Relaxed surfaces of Tl3Nd3WO12 (R3)

Miller indices refer to the conventional cell with roughly a = 10.0 Å, c = 9.7 Å. A slab's termination, or an adsorbate's site, needn't be the most stable one. Unless it was free, the lattice is the bulk crystal's, which may come from another functional.

A (0001) slab (12 Nd, 48 O, 12 Tl and 4 W atoms), relaxed in r2SCAN with the first 32 atoms held:
76
Lattice="9.9872 0 0 4.9936 8.6492 0 0 0 27.3708" pbc="T T F"
O 6.429 1.107 11.584
O 2.738 2.529 11.584
O 5.815 5.014 11.584
Nd 4.201 0.553 11.987
Nd 7.408 3.362 11.987
Nd 3.372 4.735 11.987
W 9.987 5.766 12.123
Tl 10.83 2.1 12.248
Tl 6.391 6.87 12.248
Tl 12.741 8.329 12.248
O 2.002 0.084 12.848
O 8.913 1.692 12.848
O 4.066 6.873 12.848
O 11.131 4.649 13.148
O 8.448 5.334 13.148
O 10.383 7.315 13.148
O 4.412 1.377 14.223
O 6.589 3.132 14.223
O 3.98 4.14 14.223
O 10.808 2.131 14.815
O 6.429 6.873 14.815
O 12.725 8.295 14.815
Nd 2.415 0.479 15.218
Nd 8.365 1.852 15.218
Nd 4.201 6.319 15.218
W 4.994 2.883 15.354
Tl 11.384 3.986 15.48
Tl 7.747 5.446 15.48
Tl 10.83 7.866 15.48
O 9.059 3.99 16.08
O 11.989 5.85 16.08
O 8.913 7.458 16.08
O 1.597 0.307 7.866
O 8.922 1.229 7.866
O 4.461 7.112 7.866
O 11.441 4.097 8.357
O 7.815 5.342 8.357
O 10.706 7.86 8.357
W 0 0 8.742
Nd 9.236 3.393 8.787
Nd 12.418 6.303 8.787
Nd 8.307 7.603 8.787
Tl 6.482 0.957 9.191
Tl 2.581 2.558 9.191
Tl 5.918 5.135 9.191
O 4.012 1.119 9.583
O 7.012 2.915 9.583
O 3.957 4.615 9.583
O 10.428 1.6 9.961
O 6.159 7.467 9.961
O 13.375 8.231 9.961
O 9.398 4.26 10.979
O 11.586 6.009 10.979
O 8.977 7.029 10.979
O 6.056 1.67 16.36
O 3.412 2.569 16.36
O 5.513 4.41 16.36
O 1.609 0.219 17.361
O 8.993 1.284 17.361
O 4.378 7.146 17.361
O 11.369 4.129 18.35
O 7.879 5.388 18.35
O 10.714 7.781 18.35
Nd 9.157 3.295 18.438
Nd 12.542 6.283 18.438
Nd 8.262 7.72 18.438
W 0 0 18.625
Tl 6.277 1.066 18.754
Tl 2.779 2.68 18.754
Tl 5.926 4.903 18.754
O 3.978 1.161 19.275
O 6.993 2.865 19.275
O 4.01 4.623 19.275
O 10.45 1.552 19.495
O 6.106 7.473 19.495
O 13.406 8.274 19.495
